Relaxed structures: Cmcm ZrGe2(010) on R-3m PtCoO2(0001)

7 cells of ZrGe2(010) on 15 of PtCoO2(0001), with [201] along [2-1-10]; the film is strained by +3.4% and −0.7% in the plane and −0.9% along its normal. The learned potential PET-MAD placed the film on the substrate, for up to three pairs of terminations. DFT then relaxed up to 6 Å on each side of the interface, with the rest of the substrate held and the rest of the film rigid, and the same atoms of each slab alone.

The interface (30 Co, 56 Ge, 60 O, 30 Pt and 28 Zr atoms), relaxed in r2SCAN+rVV10:
204
Lattice="-4.223 -7.3145 0 9.8538 -7.3145 0 0 0 38.4" pbc="T T F"
O 2.818 -11.378 6.794
O 5.633 -11.378 6.794
O -1.405 -8.94 6.794
O 1.41 -8.94 6.794
O 4.225 -8.94 6.794
O 7.041 -8.94 6.794
O -2.813 -6.502 6.794
O 0.002 -6.502 6.794
O 2.818 -6.502 6.794
O 5.633 -6.502 6.794
O 8.448 -6.502 6.794
O -1.405 -4.064 6.794
O 1.41 -4.064 6.794
O 4.225 -4.064 6.794
O 0.002 -1.626 6.794
Co 5.632 -13.004 7.664
Co 1.41 -10.566 7.664
Co 4.225 -10.566 7.664
Co 7.04 -10.566 7.664
Co -2.814 -8.128 7.664
Co 0.002 -8.128 7.664
Co 2.817 -8.128 7.664
Co 5.633 -8.128 7.664
Co 8.448 -8.128 7.664
Co -1.406 -5.69 7.664
Co 1.41 -5.69 7.664
Co 4.225 -5.69 7.664
Co 7.04 -5.69 7.664
Co 0.002 -3.252 7.664
Co 2.817 -3.252 7.664
O 4.225 -12.193 8.661
O 0.002 -9.755 8.661
O 2.817 -9.755 8.661
O 5.632 -9.755 8.661
O -1.406 -7.317 8.661
O 1.409 -7.317 8.661
O 4.225 -7.317 8.661
O 7.04 -7.317 8.661
O -2.814 -4.878 8.661
O 0.002 -4.878 8.661
O 2.817 -4.878 8.661
O 5.633 -4.879 8.661
O -1.406 -2.44 8.661
O 1.409 -2.44 8.661
O 0.002 -0.002 8.661
Pt 4.223 -12.192 10.631
Pt 0 -9.754 10.631
Pt 2.815 -9.754 10.631
Pt 5.63 -9.754 10.631
Pt -1.408 -7.316 10.631
Pt 1.407 -7.316 10.631
Pt 4.223 -7.316 10.631
Pt 7.038 -7.316 10.631
Pt -2.816 -4.878 10.631
Pt 0 -4.878 10.631
Pt 2.815 -4.878 10.631
Pt 5.63 -4.878 10.631
Pt -1.408 -2.439 10.631
Pt 1.407 -2.439 10.631
Pt 0 -0.001 10.631
O 7.022 -12.181 12.632
O 0.015 -9.761 12.64
O 2.807 -9.769 12.648
O 5.617 -9.771 12.64
O 8.435 -9.761 12.63
O -1.392 -7.303 12.62
O 1.419 -7.308 12.636
O 4.232 -7.313 12.638
O 7.03 -7.32 12.641
O 9.839 -7.313 12.621
O 0.003 -4.873 12.632
O 2.836 -4.865 12.641
O 1.409 -2.439 12.619
O 4.203 -12.193 12.652
O 5.632 -4.878 12.662
Co 5.617 -11.389 13.619
Co 7.033 -8.955 13.6
Co -1.404 -8.931 13.575
Co 1.408 -8.937 13.613
Co 4.216 -8.948 13.603
Co -2.817 -6.505 13.571
Co 0.009 -6.495 13.602
Co 2.828 -6.488 13.607
Co 5.636 -6.505 13.628
Co 8.437 -6.512 13.613
Co -1.414 -4.067 13.596
Co 1.415 -4.056 13.594
Co 4.233 -4.055 13.635
Co -0.003 -1.628 13.576
Co 2.807 -11.383 13.652
O 5.628 -8.159 14.545
O -2.814 -8.126 14.49
O -0.002 -8.123 14.547
O 2.818 -8.106 14.544
O 8.445 -8.145 14.544
O -1.421 -5.685 14.537
O 0.005 -3.253 14.535
O 5.641 -13.038 14.558
O 4.203 -10.567 14.606
O 7.016 -10.59 14.577
O 1.396 -10.546 14.63
O 1.433 -5.663 14.577
O 4.24 -5.685 14.607
O 7.048 -5.707 14.629
O 2.801 -3.216 14.559
Pt 5.632 -8.269 16.63
Pt -2.814 -8.123 16.623
Pt 2.815 -7.979 16.628
Pt 5.685 -13.139 16.67
Pt 6.906 -10.7 16.731
Pt 8.45 -8.27 16.699
Pt -0.003 -7.978 16.698
Pt -1.368 -5.68 16.672
Pt 1.544 -5.551 16.737
Pt -0.04 -3.259 16.671
Pt 2.763 -3.107 16.671
Pt 4.107 -10.547 16.759
Pt 1.319 -10.438 16.819
Pt 7.13 -5.81 16.822
Pt 4.345 -5.698 16.766
Ge 0.119 -6.261 18.516
Ge -1.534 -2.676 18.511
Ge 4.707 -12.137 18.564
Ge 2.71 -9.262 18.568
Ge 5.728 -6.998 18.578
Ge 3.712 -4.12 18.572
Ge -2.818 -8.123 18.934
Zr 5.426 -9.646 19.238
Zr 3.008 -6.609 19.243
Zr -2.476 -5.418 19.206
Zr 1.052 -3.516 19.215
Zr 2.095 -11.789 19.343
Zr -0.124 -8.861 19.287
Zr 8.558 -7.398 19.299
Ge 6.467 -11.189 21.437
Ge 6.967 -8.606 21.442
Ge 4.217 -8.128 21.445
Ge 1.468 -7.648 21.441
Ge 1.966 -5.064 21.44
Ge -0.711 -4.468 21.393
Ge 5.935 -13.836 21.473
Ge 3.728 -10.712 21.46
Ge 1.035 -10.251 21.49
Ge -1.237 -7.088 21.451
Ge 7.398 -6.002 21.492
Ge 4.701 -5.542 21.464
Ge 2.497 -2.416 21.474
Ge -0.182 -1.849 21.453
Zr 4.819 -12.306 23.617
Zr 8.037 -10.216 23.617
Zr 2.607 -9.171 23.617
Zr -2.822 -8.126 23.617
Zr 5.825 -7.081 23.617
Zr 0.395 -6.037 23.617
Zr 3.613 -3.947 23.617
Ge 2.104 -11.786 24.326
Ge 5.322 -9.696 24.326
Ge -0.108 -8.651 24.326
Ge 8.54 -7.606 24.326
Ge 3.11 -6.561 24.326
Ge -2.32 -5.516 24.326
Ge 0.898 -3.426 24.326
Ge 6.432 -11.26 26.056
Ge 1.002 -10.215 26.056
Ge 4.22 -8.125 26.056
Ge -1.21 -7.08 26.056
Ge 7.437 -6.036 26.056
Ge 2.007 -4.991 26.056
Ge -0.204 -1.856 26.056
Zr 5.929 -13.873 26.767
Zr 3.717 -10.738 26.767
Zr 6.934 -8.648 26.767
Zr 1.505 -7.603 26.767
Zr 4.722 -5.513 26.767
Zr -0.707 -4.468 26.767
Zr 2.51 -2.378 26.767
Ge 4.824 -12.306 28.962
Ge 2.113 -11.781 28.964
Ge 8.042 -10.216 28.962
Ge 5.33 -9.691 28.964
Ge 2.612 -9.171 28.962
Ge -0.099 -8.646 28.964
Ge -2.817 -8.126 28.962
Ge 8.548 -7.601 28.964
Ge 5.83 -7.081 28.962
Ge 3.118 -6.556 28.964
Ge 0.4 -6.037 28.962
Ge -2.311 -5.511 28.964
Ge 3.618 -3.947 28.962
Ge 0.906 -3.421 28.964
Zr 6.428 -11.26 31.101
Zr 0.999 -10.215 31.101
Zr 4.216 -8.125 31.101
Zr -1.213 -7.08 31.101
Zr 7.434 -6.035 31.101
Zr 2.004 -4.99 31.101
Zr -0.208 -1.856 31.101
Ge 5.931 -13.871 31.617
Ge 3.719 -10.736 31.617
Ge 6.936 -8.646 31.617
Ge 1.506 -7.601 31.617
Ge 4.724 -5.511 31.617
Ge -0.706 -4.466 31.617
Ge 2.512 -2.377 31.617

The strained slab of Cmcm ZrGe2(010) alone (56 Ge and 28 Zr atoms), relaxed in r2SCAN+rVV10:
84
Lattice="-4.223 -7.3145 0 9.8538 -7.3145 0 0 0 26.88" pbc="T T F"
Ge 4.819 -12.305 7.172
Ge 8.035 -10.215 7.159
Ge 2.607 -9.171 7.159
Ge -2.823 -8.125 7.162
Ge 5.824 -7.079 7.16
Ge 0.395 -6.035 7.159
Ge 3.611 -3.945 7.172
Zr 2.103 -11.782 7.717
Zr 5.322 -9.692 7.717
Zr -0.107 -8.646 7.718
Zr 8.538 -7.603 7.718
Zr 3.109 -6.558 7.718
Zr -2.32 -5.513 7.718
Zr 0.896 -3.422 7.718
Ge 5.926 -13.872 9.876
Ge 6.429 -11.26 9.876
Ge 3.714 -10.736 9.877
Ge 0.999 -10.213 9.877
Ge 6.93 -8.648 9.878
Ge 4.217 -8.124 9.878
Ge 1.502 -7.601 9.877
Ge -1.213 -7.08 9.879
Ge 7.435 -6.036 9.877
Ge 4.718 -5.513 9.877
Ge 2.005 -4.989 9.876
Ge -0.711 -4.467 9.878
Ge 2.506 -2.377 9.876
Ge -0.207 -1.855 9.879
Zr 4.819 -12.304 12.05
Zr 8.037 -10.214 12.05
Zr 2.607 -9.169 12.05
Zr -2.823 -8.124 12.05
Zr 5.824 -7.08 12.05
Zr 0.395 -6.035 12.05
Zr 3.612 -3.945 12.05
Ge 2.104 -11.784 12.759
Ge 5.322 -9.694 12.759
Ge -0.108 -8.649 12.759
Ge 8.539 -7.604 12.759
Ge 3.11 -6.559 12.759
Ge -2.32 -5.514 12.759
Ge 0.898 -3.425 12.759
Ge 6.431 -11.258 14.489
Ge 1.002 -10.213 14.489
Ge 4.219 -8.124 14.489
Ge -1.21 -7.079 14.489
Ge 7.437 -6.034 14.489
Ge 2.007 -4.989 14.489
Ge -0.205 -1.854 14.489
Zr 5.929 -13.871 15.2
Zr 3.717 -10.736 15.2
Zr 6.934 -8.646 15.2
Zr 1.505 -7.601 15.2
Zr 4.722 -5.511 15.2
Zr -0.707 -4.466 15.2
Zr 2.51 -2.376 15.2
Ge 4.824 -12.304 17.395
Ge 2.113 -11.779 17.397
Ge 8.042 -10.214 17.395
Ge 5.33 -9.689 17.397
Ge 2.612 -9.169 17.395
Ge -0.099 -8.644 17.397
Ge -2.817 -8.124 17.395
Ge 8.548 -7.599 17.397
Ge 5.83 -7.08 17.395
Ge 3.118 -6.554 17.397
Ge 0.4 -6.035 17.395
Ge -2.311 -5.51 17.397
Ge 3.618 -3.945 17.395
Ge 0.906 -3.42 17.397
Zr 6.428 -11.258 19.534
Zr 0.998 -10.213 19.534
Zr 4.216 -8.123 19.534
Zr -1.214 -7.078 19.534
Zr 7.434 -6.033 19.534
Zr 2.004 -4.989 19.534
Zr -0.208 -1.854 19.534
Ge 5.93 -13.869 20.05
Ge 3.718 -10.734 20.05
Ge 6.936 -8.645 20.05
Ge 1.506 -7.599 20.05
Ge 4.724 -5.51 20.05
Ge -0.706 -4.465 20.05
Ge 2.512 -2.375 20.05

The interface (30 Co, 56 Ge, 60 O, 30 Pt and 28 Zr atoms), relaxed in r2SCAN+rVV10:
204
Lattice="-4.223 -7.3145 0 9.8538 -7.3145 0 0 0 38.4" pbc="T T F"
O 2.818 -11.378 6.824
O 5.633 -11.378 6.824
O -1.405 -8.94 6.824
O 1.41 -8.94 6.824
O 4.225 -8.94 6.824
O 7.041 -8.94 6.824
O -2.813 -6.502 6.824
O 0.002 -6.502 6.824
O 2.818 -6.502 6.824
O 5.633 -6.502 6.824
O 8.448 -6.502 6.824
O -1.405 -4.064 6.824
O 1.41 -4.064 6.824
O 4.225 -4.064 6.824
O 0.002 -1.626 6.824
Co 5.632 -13.004 7.694
Co 1.41 -10.566 7.694
Co 4.225 -10.566 7.694
Co 7.04 -10.566 7.694
Co -2.814 -8.128 7.694
Co 0.002 -8.128 7.694
Co 2.817 -8.128 7.694
Co 5.633 -8.128 7.694
Co 8.448 -8.128 7.694
Co -1.406 -5.69 7.694
Co 1.41 -5.69 7.694
Co 4.225 -5.69 7.694
Co 7.04 -5.69 7.694
Co 0.002 -3.252 7.694
Co 2.817 -3.252 7.694
O 4.225 -12.193 8.69
O 0.002 -9.755 8.69
O 2.817 -9.755 8.69
O 5.632 -9.755 8.69
O -1.406 -7.317 8.69
O 1.409 -7.317 8.69
O 4.225 -7.317 8.69
O 7.04 -7.317 8.69
O -2.814 -4.878 8.69
O 0.002 -4.878 8.69
O 2.817 -4.878 8.69
O 5.633 -4.879 8.69
O -1.406 -2.44 8.69
O 1.409 -2.44 8.69
O 0.002 -0.002 8.69
Pt 4.223 -12.192 10.661
Pt 0 -9.754 10.661
Pt 2.815 -9.754 10.661
Pt 5.63 -9.754 10.661
Pt -1.408 -7.316 10.661
Pt 1.407 -7.316 10.661
Pt 4.223 -7.316 10.661
Pt 7.038 -7.316 10.661
Pt -2.816 -4.878 10.661
Pt 0 -4.878 10.661
Pt 2.815 -4.878 10.661
Pt 5.63 -4.878 10.661
Pt -1.408 -2.439 10.661
Pt 1.407 -2.439 10.661
Pt 0 -0.001 10.661
O 5.628 -14.624 12.662
O 4.21 -12.196 12.663
O 7.044 -12.177 12.659
O 0.004 -9.757 12.667
O 2.806 -9.762 12.668
O 5.623 -9.749 12.66
O -1.394 -7.302 12.659
O 1.411 -7.314 12.668
O 4.214 -7.322 12.662
O 7.038 -7.315 12.663
O 0.012 -4.867 12.671
O 2.811 -4.875 12.671
O 5.618 -4.876 12.666
O -1.403 -2.434 12.666
O 1.405 -2.436 12.664
Co 2.8 -11.389 13.641
Co 5.622 -11.378 13.62
Co -1.405 -8.932 13.62
Co 1.41 -8.942 13.64
Co 4.21 -8.945 13.633
Co 7.045 -8.935 13.629
Co -2.809 -6.493 13.617
Co 0.016 -6.49 13.637
Co 2.815 -6.501 13.645
Co 5.625 -6.504 13.623
Co 8.437 -6.509 13.642
Co -1.396 -4.053 13.633
Co 4.219 -4.065 13.645
Co -0.006 -1.617 13.641
Co 1.412 -4.055 13.651
O -2.81 -8.118 14.548
O 5.625 -13 14.556
O 1.402 -10.575 14.603
O 4.193 -10.584 14.604
O 7.039 -10.564 14.558
O 0.008 -8.115 14.569
O 2.809 -8.129 14.611
O 5.626 -8.133 14.55
O 8.442 -8.13 14.627
O -1.386 -5.672 14.602
O 1.43 -5.676 14.62
O 4.222 -5.701 14.591
O 7.026 -5.699 14.595
O 0.007 -3.232 14.613
O 2.809 -3.231 14.607
Pt 5.684 -13.003 16.678
Pt 6.975 -10.586 16.674
Pt 5.554 -8.365 16.66
Pt 0.021 -8.07 16.692
Pt -2.777 -7.921 16.673
Pt 4.075 -10.705 16.76
Pt 1.249 -10.634 16.792
Pt 2.759 -8.095 16.815
Pt 4.354 -5.877 16.782
Pt 7.033 -5.832 16.814
Pt -1.307 -5.584 16.755
Pt 1.538 -5.539 16.817
Pt 0.031 -3.158 16.8
Pt 2.763 -3.052 16.769
Pt 8.451 -8.152 17.069
Ge 5.476 -10.065 18.687
Ge -2.663 -6.217 18.731
Zr 4.482 -12.795 18.941
Ge -0.182 -9.275 18.867
Zr 3.61 -4.584 18.907
Zr 2.532 -9.798 18.97
Zr 5.795 -7.364 18.951
Zr 0.264 -6.665 18.973
Zr -1.704 -3.532 18.96
Zr 1.265 -1.574 19.006
Ge 0.923 -4.161 19.096
Ge 3 -7.191 19.29
Ge 8.437 -8.16 19.591
Ge 6.197 -4.919 19.831
Ge 6.329 -11.829 20.943
Ge 4.196 -8.711 21.047
Ge -1.343 -7.656 21.032
Ge 1.925 -5.558 21.214
Ge 0.82 -10.658 21.282
Ge -0.309 -2.442 21.288
Ge 7.369 -6.61 21.417
Zr 3.643 -11.274 22.002
Zr 6.854 -9.223 21.982
Zr 1.455 -8.134 21.981
Zr -4.018 -7.122 21.991
Zr 4.614 -6.067 22.012
Zr -0.819 -5.059 21.956
Zr 2.394 -2.951 21.995
Ge 4.726 -12.865 24.133
Ge 5.232 -10.25 24.132
Ge 2.514 -9.73 24.133
Ge -0.197 -9.205 24.132
Ge 8.45 -8.16 24.132
Ge 5.731 -7.64 24.133
Ge 3.02 -7.115 24.132
Ge 0.302 -6.595 24.133
Ge -2.409 -6.07 24.132
Ge 6.238 -5.026 24.132
Ge 3.519 -4.505 24.133
Ge 0.808 -3.981 24.132
Ge -1.91 -3.46 24.133
Ge 1.307 -1.371 24.133
Zr 6.334 -11.818 26.308
Zr 0.905 -10.773 26.308
Zr 4.122 -8.683 26.308
Zr -1.307 -7.638 26.308
Zr 7.34 -6.593 26.308
Zr 1.91 -5.548 26.308
Zr -0.302 -2.413 26.308
Ge 3.62 -11.297 27.018
Ge 6.837 -9.207 27.018
Ge 1.408 -8.162 27.018
Ge -4.022 -7.118 27.018
Ge 4.625 -6.073 27.018
Ge -0.804 -5.028 27.018
Ge 2.413 -2.938 27.018
Ge 4.723 -12.866 28.872
Ge 2.511 -9.731 28.872
Ge 5.728 -7.641 28.872
Ge 0.299 -6.596 28.872
Ge 3.516 -4.506 28.872
Ge -1.913 -3.462 28.872
Ge 1.304 -1.372 28.872
Zr 5.226 -10.252 29.319
Zr -0.203 -9.207 29.319
Zr 8.444 -8.162 29.319
Zr 3.014 -7.117 29.319
Zr -2.416 -6.072 29.319
Zr 6.232 -5.027 29.319
Zr 0.802 -3.983 29.319
Ge 6.331 -11.814 31.602
Ge 3.62 -11.297 31.602
Ge 0.901 -10.769 31.602
Ge 6.838 -9.207 31.602
Ge 4.119 -8.679 31.602
Ge 1.408 -8.162 31.602
Ge -1.311 -7.634 31.602
Ge -4.022 -7.117 31.602
Ge 7.337 -6.589 31.602
Ge 4.626 -6.072 31.602
Ge 1.907 -5.544 31.602
Ge -0.804 -5.027 31.602
Ge 2.413 -2.937 31.602
Ge -0.305 -2.41 31.602

The strained slab of Cmcm ZrGe2(010) alone (56 Ge and 28 Zr atoms), relaxed in r2SCAN+rVV10:
84
Lattice="-4.223 -7.3145 0 9.8538 -7.3145 0 0 0 25.6" pbc="T T F"
Ge 5.231 -10.217 6.502
Ge -0.198 -9.172 6.502
Ge 8.449 -8.127 6.502
Ge 3.019 -7.083 6.502
Ge -2.411 -6.038 6.502
Ge 6.237 -4.993 6.502
Ge 0.807 -3.948 6.502
Zr 4.728 -12.83 6.562
Zr 2.516 -9.695 6.562
Zr 5.734 -7.605 6.562
Zr 0.304 -6.56 6.562
Zr 3.522 -4.47 6.562
Zr -1.908 -3.425 6.562
Zr 1.309 -1.336 6.562
Ge 6.335 -11.783 8.646
Ge 0.906 -10.738 8.646
Ge 4.123 -8.649 8.646
Ge -1.306 -7.604 8.646
Ge 7.341 -6.559 8.646
Ge 1.911 -5.514 8.646
Ge -0.301 -2.379 8.646
Zr 3.621 -11.261 9.435
Zr 6.838 -9.171 9.435
Zr 1.408 -8.126 9.435
Zr -4.021 -7.081 9.435
Zr 4.626 -6.036 9.435
Zr -0.804 -4.991 9.435
Zr 2.414 -2.902 9.435
Ge 4.725 -12.83 11.594
Ge 5.231 -10.215 11.593
Ge 2.512 -9.695 11.594
Ge -0.199 -9.171 11.593
Ge 8.449 -8.126 11.593
Ge 5.73 -7.605 11.594
Ge 3.019 -7.081 11.593
Ge 0.3 -6.561 11.594
Ge -2.411 -6.036 11.593
Ge 6.236 -4.991 11.593
Ge 3.518 -4.471 11.594
Ge 0.807 -3.946 11.593
Ge -1.912 -3.426 11.594
Ge 1.306 -1.336 11.594
Zr 6.333 -11.783 13.77
Zr 0.904 -10.738 13.77
Zr 4.121 -8.648 13.77
Zr -1.308 -7.603 13.77
Zr 7.339 -6.558 13.77
Zr 1.909 -5.513 13.77
Zr -0.303 -2.379 13.77
Ge 3.619 -11.263 14.479
Ge 6.836 -9.173 14.479
Ge 1.406 -8.128 14.479
Ge -4.023 -7.083 14.479
Ge 4.624 -6.038 14.479
Ge -0.806 -4.993 14.479
Ge 2.412 -2.903 14.479
Ge 4.722 -12.831 16.333
Ge 2.509 -9.696 16.333
Ge 5.727 -7.606 16.333
Ge 0.297 -6.562 16.333
Ge 3.515 -4.472 16.333
Ge -1.915 -3.427 16.333
Ge 1.303 -1.337 16.333
Zr 5.225 -10.217 16.781
Zr -0.205 -9.173 16.781
Zr 8.442 -8.128 16.781
Zr 3.013 -7.083 16.781
Zr -2.417 -6.038 16.781
Zr 6.23 -4.993 16.781
Zr 0.801 -3.948 16.781
Ge 6.33 -11.779 19.063
Ge 3.619 -11.262 19.063
Ge 0.9 -10.734 19.063
Ge 6.836 -9.172 19.063
Ge 4.118 -8.645 19.063
Ge 1.407 -8.127 19.063
Ge -1.312 -7.6 19.063
Ge -4.023 -7.082 19.063
Ge 7.335 -6.555 19.063
Ge 4.624 -6.037 19.063
Ge 1.906 -5.51 19.063
Ge -0.805 -4.992 19.063
Ge 2.412 -2.902 19.063
Ge -0.306 -2.375 19.063

The interface (30 Co, 56 Ge, 60 O, 30 Pt and 28 Zr atoms), relaxed in r2SCAN+rVV10:
204
Lattice="-4.223 -7.3145 0 9.8538 -7.3145 0 0 0 38.4" pbc="T T F"
O 2.818 -11.378 6.899
O 5.633 -11.378 6.899
O -1.405 -8.94 6.899
O 1.41 -8.94 6.899
O 4.225 -8.94 6.899
O 7.041 -8.94 6.899
O -2.813 -6.502 6.899
O 0.002 -6.502 6.899
O 2.818 -6.502 6.899
O 5.633 -6.502 6.899
O 8.448 -6.502 6.899
O -1.405 -4.064 6.899
O 1.41 -4.064 6.899
O 4.225 -4.064 6.899
O 0.002 -1.626 6.899
Co 5.632 -13.004 7.769
Co 1.41 -10.566 7.769
Co 4.225 -10.566 7.769
Co 7.04 -10.566 7.769
Co -2.814 -8.128 7.769
Co 0.002 -8.128 7.769
Co 2.817 -8.128 7.769
Co 5.633 -8.128 7.769
Co 8.448 -8.128 7.769
Co -1.406 -5.69 7.769
Co 1.41 -5.69 7.769
Co 4.225 -5.69 7.769
Co 7.04 -5.69 7.769
Co 0.002 -3.252 7.769
Co 2.817 -3.252 7.769
O 4.225 -12.193 8.765
O 0.002 -9.755 8.765
O 2.817 -9.755 8.765
O 5.632 -9.755 8.765
O -1.406 -7.317 8.765
O 1.409 -7.317 8.765
O 4.225 -7.317 8.765
O 7.04 -7.317 8.765
O -2.814 -4.878 8.765
O 0.002 -4.878 8.765
O 2.817 -4.878 8.765
O 5.633 -4.879 8.765
O -1.406 -2.44 8.765
O 1.409 -2.44 8.765
O 0.002 -0.002 8.765
Pt 4.223 -12.192 10.736
Pt 0 -9.754 10.736
Pt 2.815 -9.754 10.736
Pt 5.63 -9.754 10.736
Pt -1.408 -7.316 10.736
Pt 1.407 -7.316 10.736
Pt 4.223 -7.316 10.736
Pt 7.038 -7.316 10.736
Pt -2.816 -4.878 10.736
Pt 0 -4.878 10.736
Pt 2.815 -4.878 10.736
Pt 5.63 -4.878 10.736
Pt -1.408 -2.439 10.736
Pt 1.407 -2.439 10.736
Pt 0 -0.001 10.736
O 4.224 -12.186 12.737
O 7.035 -12.19 12.741
O -0.002 -9.752 12.744
O 5.628 -9.757 12.742
O 2.816 -9.749 12.743
O -1.408 -7.319 12.741
O 1.406 -7.314 12.742
O 4.222 -7.319 12.736
O 7.038 -7.321 12.731
O 0 -4.876 12.742
O 2.815 -4.876 12.741
O 5.63 -4.87 12.735
O -1.41 -2.447 12.738
O 1.41 -2.443 12.741
O 0 -0.002 12.732
Co 2.815 -11.377 13.706
Co 5.629 -11.38 13.713
Co -1.411 -8.944 13.716
Co 1.407 -8.94 13.713
Co 4.224 -8.938 13.712
Co 7.037 -8.943 13.703
Co -2.818 -6.503 13.703
Co -0.002 -6.502 13.712
Co 2.818 -6.504 13.707
Co 5.633 -6.503 13.694
Co 8.446 -6.503 13.693
Co -1.408 -4.068 13.714
Co 1.411 -4.064 13.715
Co 4.221 -4.064 13.712
Co -0.002 -1.627 13.698
O 8.443 -8.129 14.647
O 7.039 -5.69 14.647
O 5.622 -13.011 14.658
O 1.404 -10.567 14.663
O 4.224 -10.562 14.684
O 7.034 -10.566 14.684
O -2.825 -8.127 14.658
O -0.005 -8.131 14.671
O 2.823 -8.123 14.674
O 5.64 -8.12 14.657
O -1.419 -5.696 14.674
O 1.413 -5.69 14.669
O 4.234 -5.692 14.656
O 2.818 -3.252 14.7
O 0.001 -3.249 14.663
Pt 5.492 -13.078 16.775
Pt 6.999 -10.608 16.823
Pt 4.266 -10.521 16.821
Pt 1.51 -10.424 16.806
Pt -2.827 -8.258 16.767
Pt 8.515 -8.205 16.756
Pt 0.087 -8.11 16.805
Pt 2.982 -7.99 16.802
Pt 5.769 -8.05 16.773
Pt -1.571 -5.828 16.803
Pt 1.324 -5.71 16.803
Pt 4.234 -5.562 16.764
Pt 6.97 -5.61 16.756
Pt -0.096 -3.394 16.805
Pt 2.819 -3.252 16.924
Ge 2.868 -10.139 18.834
Ge 0.024 -9.651 18.766
Ge 1.384 -4.17 18.768
Ge -1.458 -3.688 18.832
Ge 5.63 -10.571 18.895
Ge 0.702 -6.906 18.85
Ge 5.223 -13.183 19.118
Ge 8.762 -8.395 19.089
Ge 6.03 -7.952 19.115
Ge 3.33 -7.548 19.105
Ge -1.928 -6.275 19.105
Ge 6.727 -5.426 19.091
Ge 4.047 -5.042 19.063
Ge 1.581 -1.47 19.064
Zr 1.299 -11.127 21.095
Zr -0.913 -7.939 21.121
Zr 2.313 -5.885 21.12
Zr 0.1 -2.696 21.096
Zr 6.743 -12.118 21.172
Zr 4.514 -9.023 21.172
Zr 7.737 -6.913 21.196
Ge 4.015 -11.616 21.892
Ge 7.239 -9.524 21.892
Ge 1.781 -8.502 21.866
Ge -3.608 -7.422 21.913
Ge 5.007 -6.402 21.913
Ge -0.38 -5.322 21.867
Ge 2.811 -3.255 21.879
Ge 5.124 -13.182 23.637
Ge 2.912 -10.047 23.637
Ge 6.13 -7.957 23.637
Ge 0.7 -6.912 23.637
Ge 3.918 -4.822 23.637
Ge -1.512 -3.777 23.637
Ge 1.706 -1.687 23.637
Zr 5.627 -10.569 24.347
Zr 0.197 -9.524 24.347
Zr 8.845 -8.479 24.347
Zr 3.415 -7.434 24.347
Zr -2.014 -6.389 24.347
Zr 6.633 -5.345 24.347
Zr 1.203 -4.3 24.347
Ge 6.73 -12.14 26.523
Ge 4.018 -11.615 26.522
Ge 1.3 -11.095 26.523
Ge 7.236 -9.525 26.522
Ge 4.518 -9.005 26.523
Ge 1.806 -8.48 26.522
Ge -0.912 -7.96 26.523
Ge -3.623 -7.435 26.522
Ge 7.735 -6.915 26.523
Ge 5.024 -6.39 26.522
Ge 2.305 -5.87 26.523
Ge -0.406 -5.346 26.522
Ge 2.812 -3.256 26.522
Ge 0.093 -2.735 26.523
Zr 5.12 -13.182 28.668
Zr 2.908 -10.047 28.668
Zr 6.125 -7.958 28.668
Zr 0.696 -6.913 28.668
Zr 3.913 -4.823 28.668
Zr -1.516 -3.778 28.668
Zr 1.701 -1.688 28.668
Ge 5.626 -10.571 29.456
Ge 0.196 -9.526 29.456
Ge 8.844 -8.481 29.456
Ge 3.414 -7.436 29.456
Ge -2.016 -6.391 29.456
Ge 6.631 -5.346 29.456
Ge 1.202 -4.301 29.456
Zr 4.016 -11.617 31.481
Zr 7.234 -9.527 31.481
Zr 1.804 -8.482 31.481
Zr -3.625 -7.437 31.481
Zr 5.022 -6.392 31.481
Zr -0.408 -5.347 31.481
Zr 2.81 -3.257 31.481
Ge 6.732 -12.139 31.578
Ge 1.303 -11.094 31.578
Ge 4.52 -9.004 31.578
Ge -0.909 -7.959 31.578
Ge 7.738 -6.914 31.578
Ge 2.308 -5.869 31.578
Ge 0.096 -2.735 31.578
